Relaxed structures: I4/mmm NbGa3(101) on P63/mmc Co(0001)

3 cells of NbGa3(101) on 10 of Co(0001), with [11-1] along [11-20]; the film is strained by +2.0% and −3.8% in the plane and +0.8% along its normal. The learned potential PET-MAD placed the film on the substrate, for up to three pairs of terminations. DFT then relaxed up to 6 Å on each side of the interface, with the rest of the substrate held and the rest of the film rigid, and the same atoms of each slab alone.

The interface (60 Co, 36 Ga and 12 Nb atoms), relaxed in r2SCAN+rVV10:
108
Lattice="-4.9325 0 0 -1.2331 -10.6792 0 0 0 38.4" pbc="T T F"
Co -3.699 -9.255 6.908
Co -1.233 -9.255 6.908
Co -4.933 -7.12 6.908
Co -2.466 -7.12 6.908
Co -3.699 -4.984 6.908
Co -1.233 -4.984 6.908
Co -4.933 -2.848 6.908
Co -2.466 -2.848 6.908
Co -3.699 -0.712 6.908
Co -1.233 -0.712 6.908
Co -4.933 -9.967 8.909
Co -2.466 -9.967 8.909
Co -3.699 -7.831 8.909
Co -1.233 -7.831 8.909
Co -4.933 -5.696 8.909
Co -2.466 -5.696 8.909
Co -3.699 -3.56 8.909
Co -1.233 -3.56 8.909
Co -4.933 -1.424 8.909
Co -2.466 -1.424 8.909
Co -3.699 -9.255 10.91
Co -1.233 -9.255 10.91
Co -4.933 -7.12 10.91
Co -2.466 -7.12 10.91
Co -3.699 -4.984 10.91
Co -1.233 -4.984 10.91
Co -4.933 -2.848 10.91
Co -2.466 -2.848 10.91
Co -3.699 -0.712 10.91
Co -1.233 -0.712 10.91
Co -4.94 -9.96 12.887
Co -2.471 -9.979 12.864
Co -3.681 -7.84 12.877
Co -1.227 -7.841 12.869
Co -4.925 -5.695 12.882
Co -2.465 -5.703 12.871
Co -3.713 -3.561 12.874
Co -1.242 -3.57 12.872
Co -4.958 -1.435 12.863
Co -2.483 -1.427 12.882
Co -3.732 -9.275 14.95
Co -4.915 -7.135 14.877
Co -2.425 -7.076 14.928
Co -3.642 -4.951 14.934
Co -2.463 -2.854 14.921
Co -4.949 -2.848 14.917
Co -3.8 -0.701 14.863
Co -1.316 -9.237 14.954
Co -1.207 -4.977 14.958
Co -1.29 -0.669 14.957
Co -2.668 -1.409 16.736
Co -5.053 -10.021 16.821
Co -3.573 -7.828 16.791
Co -4.798 -5.737 16.764
Co -1.132 -7.827 16.914
Co -1.295 -3.556 16.926
Co -5.058 -1.448 16.899
Co -2.415 -5.718 17.02
Co -3.758 -3.543 16.976
Co -2.54 -9.985 17.311
Ga -4.469 -8.753 18.759
Ga -0.782 -5.181 18.81
Ga -1.776 -1.768 18.787
Nb -4.304 -0.601 19.343
Nb -1.971 -7.714 19.398
Nb -3.161 -4.213 19.434
Ga -3.042 -10.274 20.249
Ga -4.351 -6.705 20.305
Ga -0.587 -3.196 20.412
Ga -5.573 -9.264 21.153
Ga -1.899 -5.71 21.207
Ga -3.082 -2.139 21.151
Ga -3.083 -8.248 22.064
Ga -4.305 -4.698 22.131
Ga -0.593 -1.09 22.081
Nb -5.512 -7.223 22.948
Nb -3.036 -0.098 22.937
Nb -1.81 -3.649 22.959
Ga -1.775 -9.754 23.811
Ga -3.01 -6.219 23.826
Ga -4.24 -2.63 23.813
Ga -4.214 -8.734 24.694
Ga -5.447 -5.175 24.694
Ga -1.748 -1.615 24.694
Ga -1.718 -7.691 25.572
Ga -2.951 -4.131 25.572
Ga -4.184 -0.571 25.572
Nb -2.913 -10.231 26.443
Nb -4.147 -6.671 26.443
Nb -0.447 -3.112 26.443
Ga -5.342 -9.215 27.312
Ga -1.643 -5.655 27.312
Ga -2.876 -2.095 27.312
Ga -2.827 -8.175 28.213
Ga -4.06 -4.615 28.213
Ga -0.361 -1.056 28.213
Ga -5.245 -7.135 29.012
Ga -1.546 -3.575 29.012
Ga -2.779 -0.015 29.012
Nb -1.516 -9.682 29.938
Nb -2.749 -6.122 29.938
Nb -3.982 -2.563 29.938
Ga -3.826 -8.644 30.906
Ga -5.059 -5.084 30.906
Ga -1.36 -1.524 30.906
Ga -1.05 -7.462 31.553
Ga -2.284 -3.902 31.553
Ga -3.517 -0.343 31.553

The strained slab of I4/mmm NbGa3(101) alone (36 Ga and 12 Nb atoms), relaxed in r2SCAN+rVV10:
48
Lattice="-4.9325 0 0 -1.2331 -10.6792 0 0 0 26.88" pbc="T T F"
Ga -4.449 -8.804 6.995
Ga -0.749 -5.244 6.995
Ga -1.982 -1.684 6.995
Nb -1.869 -7.726 7.903
Nb -3.102 -4.167 7.903
Nb -4.335 -0.607 7.903
Ga -3.032 -10.252 8.538
Ga -4.265 -6.692 8.538
Ga -0.566 -3.132 8.538
Ga -5.436 -9.221 9.538
Ga -1.736 -5.661 9.538
Ga -2.969 -2.101 9.538
Ga -3.059 -8.222 10.413
Ga -4.292 -4.662 10.413
Ga -0.593 -1.103 10.413
Nb -5.513 -7.223 11.352
Nb -1.813 -3.663 11.352
Nb -3.047 -0.104 11.352
Ga -1.78 -9.755 12.151
Ga -3.013 -6.195 12.151
Ga -4.247 -2.636 12.151
Ga -4.204 -8.732 13.065
Ga -5.438 -5.172 13.065
Ga -1.738 -1.612 13.065
Ga -1.708 -7.688 13.943
Ga -2.941 -4.128 13.943
Ga -4.174 -0.568 13.943
Nb -2.904 -10.228 14.814
Nb -4.137 -6.669 14.814
Nb -0.437 -3.109 14.814
Ga -5.332 -9.212 15.683
Ga -1.633 -5.652 15.683
Ga -2.866 -2.093 15.683
Ga -2.817 -8.172 16.584
Ga -4.05 -4.612 16.584
Ga -0.351 -1.053 16.584
Ga -5.235 -7.132 17.384
Ga -1.536 -3.572 17.384
Ga -2.769 -0.013 17.384
Nb -1.506 -9.68 18.309
Nb -2.739 -6.12 18.309
Nb -3.972 -2.56 18.309
Ga -3.816 -8.641 19.277
Ga -5.049 -5.081 19.277
Ga -1.35 -1.522 19.277
Ga -1.041 -7.459 19.924
Ga -2.274 -3.9 19.924
Ga -3.507 -0.34 19.924

The interface (60 Co, 36 Ga and 12 Nb atoms), relaxed in r2SCAN+rVV10:
108
Lattice="-4.9325 0 0 -1.2331 -10.6792 0 0 0 38.4" pbc="T T F"
Co -3.699 -9.255 6.878
Co -1.233 -9.255 6.878
Co -4.933 -7.12 6.878
Co -2.466 -7.12 6.878
Co -3.699 -4.984 6.878
Co -1.233 -4.984 6.878
Co -4.933 -2.848 6.878
Co -2.466 -2.848 6.878
Co -3.699 -0.712 6.878
Co -1.233 -0.712 6.878
Co -4.933 -9.967 8.88
Co -2.466 -9.967 8.88
Co -3.699 -7.831 8.88
Co -1.233 -7.831 8.88
Co -4.933 -5.696 8.88
Co -2.466 -5.696 8.88
Co -3.699 -3.56 8.88
Co -1.233 -3.56 8.88
Co -4.933 -1.424 8.88
Co -2.466 -1.424 8.88
Co -3.699 -9.255 10.881
Co -1.233 -9.255 10.881
Co -4.933 -7.12 10.881
Co -2.466 -7.12 10.881
Co -3.699 -4.984 10.881
Co -1.233 -4.984 10.881
Co -4.933 -2.848 10.881
Co -2.466 -2.848 10.881
Co -3.699 -0.712 10.881
Co -1.233 -0.712 10.881
Co -3.703 -7.836 12.845
Co -1.238 -7.838 12.838
Co -4.937 -5.697 12.838
Co -2.472 -5.698 12.829
Co -3.701 -3.565 12.839
Co -1.233 -3.548 12.838
Co -4.923 -1.413 12.84
Co -2.468 -1.422 12.845
Co -4.932 -9.961 12.858
Co -2.469 -9.964 12.862
Co -1.226 -9.251 14.94
Co -4.949 -7.112 14.877
Co -2.474 -7.104 14.882
Co -3.716 -4.962 14.9
Co -1.259 -4.94 14.853
Co -4.93 -2.815 14.882
Co -2.49 -2.822 14.895
Co -1.223 -0.716 14.896
Co -3.659 -0.648 14.939
Co -3.695 -9.232 14.953
Co -2.46 -10.04 16.841
Co -1.255 -7.793 16.835
Co -3.737 -7.724 16.84
Co -5.023 -5.668 16.785
Co -2.445 -5.667 16.816
Co -1.228 -3.496 16.797
Co -4.824 -1.367 16.828
Co -3.714 -3.522 16.865
Co -2.443 -1.448 16.883
Co -4.936 -9.881 17.029
Ga -2.59 -8.673 18.688
Ga -3.82 -5.153 18.701
Ga -0.936 -2.066 18.838
Ga -1.349 -4.564 19.002
Ga -5.009 -7.671 19.115
Ga -2.729 -0.325 19.073
Nb -3.567 -2.944 20.17
Nb -1.225 -10.225 20.277
Nb -2.411 -6.656 20.343
Ga -3.678 -9.185 21.073
Ga -4.868 -5.628 21.069
Ga -1.119 -2.014 21.249
Ga -2.332 -4.526 21.932
Ga -1.095 -8.16 21.98
Ga -3.546 -0.986 21.955
Ga -3.569 -7.114 22.841
Ga -4.766 -3.561 22.816
Ga -2.335 -10.635 22.853
Nb -4.777 -9.652 23.738
Nb -1.079 -6.079 23.703
Nb -2.301 -2.531 23.727
Ga -2.279 -8.632 24.595
Ga -3.512 -5.072 24.595
Ga -4.746 -1.513 24.595
Ga -4.709 -7.594 25.468
Ga -1.01 -4.035 25.468
Ga -2.243 -0.475 25.468
Ga -5.912 -10.11 26.345
Ga -2.213 -6.55 26.345
Ga -3.446 -2.991 26.345
Nb -3.406 -9.1 27.172
Nb -4.639 -5.54 27.172
Nb -0.939 -1.98 27.172
Ga -5.851 -8.109 28.107
Ga -2.151 -4.549 28.107
Ga -3.385 -0.99 28.107
Ga -2.196 -10.648 28.955
Ga -3.429 -7.089 28.955
Ga -4.662 -3.529 28.955
Ga -4.61 -9.629 29.994
Ga -0.91 -6.069 29.994
Ga -2.144 -2.51 29.994
Nb -2.074 -8.585 30.621
Nb -3.308 -5.025 30.621
Nb -4.541 -1.466 30.621
Ga -4.402 -7.519 31.563
Ga -0.703 -3.959 31.563
Ga -1.936 -0.4 31.563

The strained slab of I4/mmm NbGa3(101) alone (36 Ga and 12 Nb atoms), relaxed in r2SCAN+rVV10:
48
Lattice="-4.9325 0 0 -1.2331 -10.6792 0 0 0 26.88" pbc="T T F"
Ga -2.988 -8.922 6.922
Ga -4.222 -5.363 6.924
Ga -0.523 -1.803 6.924
Ga -5.071 -7.711 7.628
Ga -1.372 -4.151 7.628
Ga -2.605 -0.591 7.628
Nb -6.093 -10.146 8.602
Nb -2.393 -6.585 8.602
Nb -3.627 -3.026 8.602
Ga -3.597 -9.135 9.49
Ga -4.83 -5.575 9.491
Ga -1.131 -2.015 9.491
Ga -1.09 -8.1 10.319
Ga -2.323 -4.54 10.319
Ga -3.556 -0.981 10.319
Ga -2.307 -10.642 11.199
Ga -3.541 -7.083 11.199
Ga -4.774 -3.523 11.199
Nb -4.746 -9.621 12.08
Nb -1.046 -6.062 12.08
Nb -2.28 -2.502 12.08
Ga -2.252 -8.611 12.953
Ga -3.485 -5.051 12.953
Ga -4.718 -1.491 12.953
Ga -4.682 -7.573 13.827
Ga -0.983 -4.013 13.827
Ga -2.216 -0.453 13.827
Ga -5.885 -10.089 14.704
Ga -2.186 -6.529 14.704
Ga -3.419 -2.969 14.704
Nb -3.379 -9.078 15.531
Nb -4.612 -5.518 15.531
Nb -0.912 -1.959 15.531
Ga -5.824 -8.088 16.466
Ga -2.124 -4.528 16.466
Ga -3.357 -0.968 16.466
Ga -2.169 -10.627 17.313
Ga -3.402 -7.067 17.313
Ga -4.635 -3.507 17.313
Ga -4.583 -9.608 18.352
Ga -0.883 -6.048 18.352
Ga -2.116 -2.488 18.352
Nb -2.047 -8.564 18.98
Nb -3.28 -5.004 18.98
Nb -4.514 -1.444 18.98
Ga -4.375 -7.498 19.922
Ga -0.676 -3.938 19.922
Ga -1.909 -0.378 19.922
